Relaxed structures: SiH on In2Se3-tet

In the stack, the two sheets are strained by up to about 3% to share a cell.

The stack (H26In24Se36Si26), relaxed in r2SCAN+rVV10:
112
Lattice="13.9377 0 0 6.9688 12.0704 0 0 0 27.2317" pbc="T T F"
Se 0 0 6.997
Se 6.969 0 6.997
Se 3.484 2.012 6.997
Se 10.453 2.012 6.997
Se 6.969 4.023 6.997
Se 13.938 4.024 6.997
Se 3.484 6.035 6.997
Se 10.453 6.035 6.997
Se 6.969 8.047 6.997
Se 13.938 8.047 6.997
Se 10.453 10.059 6.997
Se 17.422 10.059 6.997
In 4.646 0 8.315
In 11.615 0 8.315
In 1.161 2.012 8.315
In 8.13 2.012 8.315
In 4.646 4.023 8.315
In 11.615 4.023 8.315
In 8.13 6.035 8.315
In 15.099 6.035 8.315
In 4.646 8.047 8.315
In 11.615 8.047 8.315
In 8.13 10.059 8.315
In 15.099 10.059 8.315
Se 2.323 0 9.997
Se 9.292 0 9.996
Se 5.807 2.011 9.996
Se 12.777 2.012 9.997
Se 2.323 4.023 9.997
Se 9.292 4.024 9.996
Se 5.807 6.035 9.996
Se 12.776 6.035 9.997
Se 9.291 8.047 9.997
Se 16.261 8.047 9.997
Se 5.807 10.059 9.997
Se 12.776 10.058 9.997
In 2.323 -0.001 12.505
In 9.292 -0.001 12.504
In 5.807 2.011 12.504
In 12.777 2.012 12.505
In 2.323 4.024 12.506
In 9.292 4.024 12.504
In 5.806 6.036 12.505
In 12.777 6.035 12.506
In 9.292 8.047 12.505
In 16.26 8.047 12.506
In 5.807 10.059 12.506
In 12.776 10.058 12.506
Se 3.485 2.008 13.746
Se 10.456 2.015 13.741
Se 6.967 4.022 13.738
Se 13.937 4.025 13.749
Se 3.482 6.033 13.748
Se 10.451 6.039 13.745
Se 6.966 8.047 13.748
Se 10.453 10.058 13.75
Se 17.424 10.059 13.749
Se 13.942 12.068 13.743
Se 0.001 0.001 13.75
Se 13.938 8.047 13.751
H 6.204 0.481 16.527
H 9.957 1.405 16.527
H 13.711 2.335 16.522
H 3.526 3.268 16.524
H 7.281 4.194 16.531
H 11.033 5.119 16.525
H 14.784 6.05 16.52
H 4.6 6.981 16.523
H 8.354 7.907 16.523
H 12.103 8.836 16.521
H 15.854 9.764 16.522
H 19.608 10.692 16.521
H 9.422 11.623 16.521
Si 6.206 0.481 18.019
Si 9.958 1.407 18.019
Si 13.711 2.335 18.016
Si 3.526 3.266 18.017
Si 7.28 4.194 18.022
Si 11.032 5.12 18.018
Si 14.784 6.051 18.015
Si 4.599 6.98 18.016
Si 8.353 7.907 18.017
Si 12.103 8.835 18.015
Si 15.855 9.765 18.016
Si 19.608 10.693 18.016
Si 9.423 11.622 18.015
Si 0.311 0.17 18.739
Si 4.062 1.099 18.739
Si 7.815 2.028 18.741
Si 11.567 2.955 18.739
Si 15.319 3.885 18.738
Si 5.135 4.812 18.74
Si 8.888 5.741 18.74
Si 12.64 6.668 18.738
Si 16.392 7.599 18.738
Si 6.207 8.526 18.738
Si 9.959 9.455 18.738
Si 13.711 10.384 18.739
Si 17.463 11.312 18.738
H 0.31 0.17 20.231
H 4.062 1.099 20.231
H 7.815 2.027 20.232
H 11.568 2.955 20.231
H 15.319 3.884 20.23
H 5.134 4.813 20.231
H 8.888 5.741 20.231
H 12.64 6.67 20.23
H 16.392 7.598 20.23
H 6.207 8.527 20.23
H 9.959 9.455 20.23
H 13.711 10.383 20.231
H 17.464 11.311 20.23
